Relaxed point defects in Cd2BeMgS4 (I-4)

Each is one defect in a periodic cell, named by the atoms that it adds and removes. Nearby atoms may have rearranged, and its site needn't be the most stable one. Unless it was free, the lattice is the bulk crystal's, which may come from another functional.

Cl in place of one S atom (Be6Cd12ClMg6S23, atomic moments summing to 0.5 μB), relaxed in r2SCAN+rVV10:
48
Lattice="2.7833 -8.3498 -5.4706 2.7833 8.3498 -5.4706 8.3498 -2.7833 5.4706" pbc="T T T"
Cd 5.454 -0.035 -10.678
Cd 5.57 -2.758 -8.25
Mg 8.366 -0.037 -8.212
Cd 5.392 2.771 -8.17
S 4.347 -4.393 -6.715
S 6.817 -1.148 -6.747
S 4.261 1.134 -6.684
Be 5.786 -5.387 -5.557
Cd 2.826 -2.744 -5.482
Cd 8.457 -2.693 -5.539
Be 5.571 -0.002 -5.453
Be 5.526 5.546 -5.52
S 6.877 -4.184 -4.256
S 4.402 -1.237 -4.184
S 10.005 -1.211 -4.212
S 6.747 1.257 -4.23
S 4.384 4.287 -4.24
Cl 4.747 -6.543 -4.078
S 12.11 -4.48 -4.144
Cd 8.389 -5.561 -2.757
Mg 5.571 -2.797 -2.755
Mg 11.123 -2.794 -2.754
Mg 5.576 2.783 -2.766
Cd 2.736 -0.016 -2.697
Cd 8.336 -0.017 -2.741
Mg 11.12 2.79 -2.732
S 7.093 -7.175 -1.293
S 4.011 -3.985 -1.312
S 7.087 -1.642 -1.268
S 4.071 1.614 -1.273
S 9.595 1.589 -1.268
S 7.096 3.938 -1.29
S 9.606 -9.528 -1.245
S 9.607 -3.948 -1.248
S 1.468 -1.601 -1.219
Be 8.365 -8.333 -0.04
Cd 5.561 -5.57 -0.033
Be 8.335 -2.805 0.004
Cd 5.536 -0.068 -0.012
Cd 11.081 -0.017 0.034
Be 8.269 2.689 -0.016
S 9.527 -7.051 1.209
S 7.16 -4.057 1.242
S 3.906 -1.559 1.232
S 7.122 1.425 1.239
S 9.49 -1.546 1.279
Cd 5.582 -2.764 2.726
Mg 8.349 -0.015 2.767

Cl in place of one S atom (Be16Cd32ClMg16S63, charge +1), loosely relaxed in r2SCAN+rVV10:
128
Lattice="0 -11.1331 -10.9413 -11.1331 0 -10.9413 11.1331 0 -10.9413" pbc="T T T"
S -1.283 -10 -28.592
Cd 2.798 -8.358 -27.311
Be -0.003 -5.561 -27.34
S -4.41 -9.88 -26.08
S 1.162 -9.871 -26.088
S -1.172 -6.83 -26.097
Mg -0.007 -8.348 -24.607
Mg 5.564 -8.349 -24.604
Cd 2.781 -5.564 -24.608
Mg -0.002 -2.801 -24.631
S -7.099 -9.531 -23.121
S -1.531 -9.516 -23.136
S 4.034 -9.515 -23.138
S -4.041 -7.185 -23.14
S 1.525 -7.185 -23.137
S -1.529 -3.942 -23.134
Be 2.778 -8.353 -21.874
Be 8.329 -8.359 -21.866
Be -2.781 -8.348 -21.877
Cd -0.007 -5.576 -21.896
Cd 5.557 -5.571 -21.891
Be -2.811 -2.808 -21.875
Be 2.777 -2.787 -21.862
Cl -9.534 -9.608 -20.61
S -3.945 -9.612 -20.623
S 1.612 -9.614 -20.625
S 7.173 -9.615 -20.622
S -7.183 -7.098 -20.609
S -1.617 -7.087 -20.624
S 3.949 -7.089 -20.626
S -3.97 -4.061 -20.62
S 1.609 -4.049 -20.627
S -1.657 -1.569 -20.57
Cd -0.001 -8.353 -19.153
Cd -5.533 -8.349 -19.142
Cd 5.555 -8.349 -19.146
Mg -2.783 -5.571 -19.143
Mg 2.781 -5.573 -19.144
Mg 8.327 -5.545 -19.145
Cd 0.009 -2.823 -19.127
Cd 5.556 -2.78 -19.146
Mg 2.806 -0.038 -19.101
Cd 10.945 -8.212 -18.973
S -6.833 -9.951 -17.676
S -1.258 -9.967 -17.665
S 4.308 -9.972 -17.666
S -4.311 -6.726 -17.659
S 1.249 -6.731 -17.668
S 6.819 -6.732 -17.668
S -6.824 -4.404 -17.663
S -1.266 -4.412 -17.653
S 4.304 -4.4 -17.669
S -4.324 -1.175 -17.652
S 1.242 -1.162 -17.673
S -9.843 -6.725 -17.648
Cd -2.779 -8.348 -16.424
Cd 2.782 -8.347 -16.436
Cd 8.314 -8.344 -16.382
Be -5.57 -5.565 -16.399
Be -0.002 -5.575 -16.399
Be 5.562 -5.564 -16.404
Cd -2.791 -2.79 -16.413
Cd 2.779 -2.791 -16.413
Be -5.577 -0.002 -16.4
Be 0.001 -0.008 -16.386
Be 5.555 -0.001 -16.411
S -4.414 -9.859 -15.167
S 1.164 -9.865 -15.161
S 4.393 -6.834 -15.153
S -9.957 -4.307 -15.158
S 1.161 -4.304 -15.151
S 6.731 -4.3 -15.155
S -1.172 -1.268 -15.154
S 4.387 -1.261 -15.159
S -6.732 -6.822 -15.14
S -1.169 -6.833 -15.144
S -4.405 -4.306 -15.146
S -6.738 -1.267 -15.147
Cd 2.782 -11.12 -13.71
Mg 0.006 -8.352 -13.685
Mg 5.563 -8.346 -13.67
Cd -2.789 -5.568 -13.68
Cd 2.785 -5.561 -13.691
Cd 8.345 -5.558 -13.679
Mg -5.571 -2.787 -13.667
Mg -0.003 -2.781 -13.668
Mg 5.559 -2.781 -13.674
Cd -2.777 -0.002 -13.675
Cd 2.779 -0.004 -13.671
Cd 8.314 -0.003 -13.709
S -1.535 -9.509 -12.2
S -4.036 -7.187 -12.19
S 1.522 -7.191 -12.184
S -1.535 -3.95 -12.197
S 4.033 -3.956 -12.194
S -7.105 -3.939 -12.189
S -9.601 -1.605 -12.201
S -4.036 -1.623 -12.2
S 1.524 -1.62 -12.195
S 7.091 -1.614 -12.193
Cd 10.922 -0.19 -11.124
Be 2.877 -8.258 -11.013
Cd 5.567 -5.567 -10.962
Cd 0.011 -5.53 -10.954
Cd 5.551 -0.002 -10.951
Be -2.785 -2.783 -10.931
Be 2.783 -2.78 -10.935
Cd -5.535 -0.011 -10.941
Cd -0.001 0 -10.948
S -1.615 -7.071 -9.703
S -3.969 -4.038 -9.688
S 1.615 -4.037 -9.676
S -7.196 -1.499 -9.688
S -1.617 -1.521 -9.683
S 3.948 -1.521 -9.681
Mg 2.79 -5.545 -8.207
Cd -0.008 -2.776 -8.202
Cd 5.559 -2.783 -8.209
Mg -2.778 -0.003 -8.199
Mg 2.777 0 -8.203
Mg 8.306 -0.005 -8.193
S -1.258 -4.407 -6.728
S -4.319 -1.161 -6.729
S 1.252 -1.164 -6.722
Cd -2.79 -2.782 -5.482
Cd 2.784 -2.779 -5.487
Be -0.007 -0.002 -5.465
S -1.173 -1.263 -4.206

Cl in place of one S atom (Be16Cd32ClMg16S63, charge -1), relaxed in r2SCAN+rVV10:
128
Lattice="0 -11.1331 -10.9413 -11.1331 0 -10.9413 11.1331 0 -10.9413" pbc="T T T"
Cd -0.129 -10.846 -32.381
S -1.352 -10.013 -28.437
S -4.399 -9.895 -26.107
S 1.173 -9.882 -26.072
S -1.123 -6.827 -26.122
Cd 2.794 -11.124 -24.603
Mg 5.529 -8.353 -24.629
Mg 0.005 -8.35 -24.614
S -6.968 -9.472 -23.234
S -3.957 -7.157 -23.205
S -1.524 -9.521 -23.142
S 4.045 -9.522 -23.108
S 1.525 -7.18 -23.128
S -1.504 -3.937 -23.138
Cd -5.556 -11.116 -21.894
Cd -0.001 -11.129 -21.886
Be -2.768 -8.337 -21.885
Be 2.783 -8.344 -21.863
Be -7.975 -8.164 -21.949
Cd 0.003 -5.555 -21.879
Be -2.8 -2.816 -21.856
Be 2.718 -2.719 -21.868
S -6.951 -6.851 -20.688
S -3.946 -9.591 -20.627
S 1.614 -9.611 -20.613
S 7.202 -9.61 -20.616
S -1.608 -7.084 -20.615
S 3.94 -7.073 -20.608
S -3.936 -4.06 -20.596
S 1.606 -4.03 -20.603
S -1.729 -1.614 -20.583
Cl -8.583 -9.399 -20.438
Cd 10.943 -8.902 -19.531
Cd -5.57 -8.319 -19.153
Cd 5.583 -8.349 -19.162
Cd -0.039 -2.764 -19.16
Mg -2.782 -11.112 -19.137
Cd 0.003 -8.347 -19.133
Mg -8.384 -5.619 -19.146
Mg -2.782 -5.583 -19.112
Mg 2.773 -5.552 -19.13
Cd -5.588 -2.826 -19.138
Mg -2.766 -0.013 -19.106
Mg 2.89 -0.115 -19.022
S -10.014 -6.889 -17.872
S 4.313 -9.96 -17.671
S 1.256 -6.728 -17.65
S 6.809 -6.712 -17.666
S -6.861 -4.431 -17.655
S 4.299 -4.375 -17.659
S -4.355 -1.189 -17.656
S -1.255 -9.959 -17.647
S -6.775 -9.944 -17.613
S -4.297 -6.742 -17.62
S -1.257 -4.406 -17.641
S 1.227 -1.168 -17.644
Cd -8.451 -8.329 -16.513
Be -11.095 -5.632 -16.508
Be -5.543 -11.108 -16.374
Be 0.013 -11.126 -16.39
Cd -2.769 -8.352 -16.355
Cd 2.794 -8.351 -16.412
Cd 8.331 -8.308 -16.394
Be -5.592 -5.581 -16.387
Be -0.008 -5.568 -16.381
Be 5.562 -5.54 -16.411
Cd -8.354 -2.786 -16.402
Cd -2.805 -2.786 -16.413
Cd 2.755 -2.782 -16.392
Be -5.592 -0.013 -16.393
Be -0.041 -0.011 -16.337
S -6.793 -6.86 -15.184
S 4.4 -6.802 -15.163
S -9.99 -4.309 -15.174
S 6.752 -4.287 -15.169
S 4.39 -1.247 -15.165
S -4.384 -9.884 -15.113
S 1.182 -9.859 -15.141
S -1.143 -6.824 -15.108
S -4.428 -4.308 -15.135
S 1.171 -4.32 -15.125
S -1.167 -1.323 -15.101
S -6.782 -1.24 -15.115
Mg 5.654 -8.302 -13.748
Cd -8.369 -5.566 -13.702
Cd -2.796 -5.567 -13.661
Cd 8.431 -5.519 -13.736
Mg -5.594 -2.773 -13.666
Mg 5.573 -2.756 -13.711
Cd -2.786 -0.01 -13.685
Mg 0.025 -8.362 -13.623
Cd 2.77 -5.597 -13.649
Mg 0.006 -2.818 -13.623
Mg -11.065 -2.729 -13.605
Cd -8.405 -0.001 -13.587
Cd 8.384 -0.023 -13.649
S -1.598 -9.456 -12.252
S 4.029 -3.906 -12.257
S -4.128 -7.141 -12.207
S -1.521 -3.978 -12.159
S -7.169 -3.903 -12.21
S -4.042 -1.627 -12.194
S 1.531 -1.61 -12.182
S 7.089 -1.643 -12.199
S 1.591 -7.231 -12.114
S -9.721 -1.45 -12.015
Cd 5.709 -5.428 -11.11
Be -2.821 -8.298 -10.981
Cd -5.625 -5.511 -10.957
Cd 0.009 -5.609 -10.883
Be -2.785 -2.788 -10.926
Be 2.796 -2.777 -10.932
Cd 5.604 -0.004 -10.93
S -1.674 -7.066 -9.704
S -3.967 -4.037 -9.682
S 1.633 -4.044 -9.684
S -7.149 -1.536 -9.682
S -1.621 -1.51 -9.676
S 3.965 -1.524 -9.681
Mg -2.785 -5.565 -8.212
Cd -5.54 -2.776 -8.184
Cd 0.013 -2.777 -8.22
Mg 2.793 -0.003 -8.202
S -1.245 -4.4 -6.751
S -4.289 -1.154 -6.706
S 1.262 -1.159 -6.726
Cd -2.738 -2.775 -5.48
S -1.133 -1.27 -4.198

Cl in place of one S atom (Be6Cd12ClMg6S23, charge +1), loosely relaxed in HSE06:
48
Lattice="2.7833 -8.3498 -5.4706 2.7833 8.3498 -5.4706 8.3498 -2.7833 5.4706" pbc="T T T"
Cd 5.588 -2.805 -8.2
Mg 8.384 -0.036 -8.154
Cd 5.395 2.929 -8.034
S 4.313 -4.413 -6.711
S 6.822 -1.164 -6.727
S 4.302 1.144 -6.721
Be 5.67 -5.482 -5.55
Cd 8.361 -2.781 -5.472
Cd 2.811 -2.749 -5.474
Be 5.581 0.001 -5.463
Be 11.123 -0.011 -5.472
Be 5.564 5.568 -5.456
Cd 8.366 2.776 -5.44
Cl 4.417 -6.817 -4.21
S 12.264 -4.357 -4.172
S 6.74 -4.313 -4.21
S 4.414 -1.243 -4.212
S 9.969 -1.249 -4.221
S 6.737 1.257 -4.218
S 4.406 4.301 -4.226
Cd 2.795 0.023 -2.751
Cd 8.379 -5.563 -2.739
Mg 5.58 -2.766 -2.745
Mg 11.111 -2.777 -2.738
Cd 8.354 0.009 -2.733
Mg 5.579 2.784 -2.74
S 9.615 -9.508 -1.256
S 7.103 -7.173 -1.259
S 1.54 -1.615 -1.269
S 7.104 -1.619 -1.261
S 9.622 1.629 -1.259
S 7.099 3.95 -1.254
S 4.073 -3.927 -1.235
S 9.61 -3.947 -1.248
S 4.055 1.615 -1.245
Cd 10.938 5.377 -0.175
Be 8.348 -2.785 -0.008
Cd 5.593 -0.012 -0.001
Cd 11.111 -0.006 0.018
Be 8.338 2.759 -0.007
S 9.531 -7.084 1.223
S 3.93 -1.498 1.247
S 7.18 -4.023 1.257
S 9.512 -1.535 1.255
S 7.187 1.512 1.252
Mg 8.346 -5.564 2.704
Cd 5.54 -2.771 2.715
Mg 8.366 -0.004 2.725

Cl in place of one S atom (Be6Cd12ClMg6S23, atomic moments summing to 0.5 μB), relaxed in HSE06:
48
Lattice="2.7833 -8.3498 -5.4706 2.7833 8.3498 -5.4706 8.3498 -2.7833 5.4706" pbc="T T T"
Cd 5.573 -2.759 -8.245
Mg 8.369 -0.05 -8.21
Cd 5.388 2.768 -8.171
S 4.347 -4.398 -6.713
S 6.817 -1.143 -6.744
S 4.258 1.125 -6.684
Be 5.792 -5.378 -5.562
Cd 2.826 -2.744 -5.473
Cd 8.463 -2.692 -5.542
Be 5.568 -0.004 -5.457
Be 5.523 5.545 -5.517
Cd 13.778 -2.823 -5.21
S 6.878 -4.18 -4.261
S 4.402 -1.232 -4.183
S 10.014 -1.21 -4.215
S 6.742 1.248 -4.233
S 4.381 4.292 -4.24
Cl 4.774 -6.532 -4.077
S 12.11 -4.485 -4.144
Cd 8.386 -5.558 -2.756
Mg 5.564 -2.799 -2.76
Mg 11.125 -2.797 -2.758
Mg 5.576 2.784 -2.779
Cd 2.729 -0.018 -2.691
Cd 8.339 -0.022 -2.743
Mg 11.12 2.799 -2.727
S 7.089 -7.18 -1.293
S 4.008 -3.978 -1.311
S 7.081 -1.653 -1.27
S 4.073 1.627 -1.276
S 9.594 1.595 -1.266
S 7.093 3.928 -1.294
S 9.612 -9.517 -1.236
S 9.612 -3.944 -1.246
S 1.461 -1.599 -1.202
Be 8.363 -8.328 -0.039
Cd 5.555 -5.569 -0.034
Be 8.335 -2.806 -0.003
Cd 5.537 -0.064 -0.009
Cd 11.079 -0.016 0.034
Be 8.273 2.693 -0.019
S 9.522 -7.055 1.215
S 7.164 -4.057 1.234
S 3.909 -1.569 1.234
S 7.132 1.435 1.24
S 9.484 -1.551 1.274
Cd 5.591 -2.77 2.732
Mg 8.35 -0.018 2.764

Cl in place of one S atom (Be6Cd12ClMg6S23, charge -1), relaxed in HSE06:
48
Lattice="2.7833 -8.3498 -5.4706 2.7833 8.3498 -5.4706 8.3498 -2.7833 5.4706" pbc="T T T"
Cd 5.365 0.228 -10.445
Cd 5.331 2.235 -8.534
Cd 5.55 -2.767 -8.211
Mg 8.439 -0.117 -8.195
S 4.374 -4.429 -6.671
S 6.81 -1.13 -6.739
S 4.18 1.116 -6.501
Be 5.941 -5.384 -5.595
Cd 8.528 -2.621 -5.551
Be 5.496 5.521 -5.58
Cd 2.815 -2.789 -5.406
Be 5.532 -0.015 -5.4
S 6.959 -4.098 -4.29
S 10.06 -1.197 -4.174
S 6.781 1.216 -4.222
S 4.377 4.32 -4.224
Cl 5.265 -6.603 -4.122
S 12.122 -4.491 -4.144
S 4.394 -1.273 -4.116
Cd 8.368 -5.552 -2.754
Mg 5.652 2.819 -2.836
Mg 5.52 -2.89 -2.726
Mg 11.182 -2.805 -2.695
Cd 8.348 -0.056 -2.715
Cd 2.704 -0.03 -2.655
Mg 11.124 2.826 -2.655
S 3.858 -4.097 -1.436
S 4.166 1.639 -1.379
S 9.543 -9.458 -1.276
S 7.077 -7.159 -1.257
S 7.071 -1.698 -1.268
S 7.122 3.958 -1.295
S 9.621 -3.973 -1.224
S 9.573 1.581 -1.236
S 1.391 -1.498 -1.096
Cd 5.465 -5.538 -0.106
Be 8.365 -8.25 0.001
Be 8.326 -2.839 0.011
Cd 5.535 -0.069 -0.039
Be 8.268 2.697 -0.001
Cd 11.05 0.001 0.106
S 7.141 -4.106 1.217
S 3.938 -1.623 1.188
S 7.11 1.429 1.236
S 9.497 -7.016 1.288
S 9.439 -1.567 1.313
Cd 5.636 -2.767 2.709
Mg 8.341 0.001 2.788
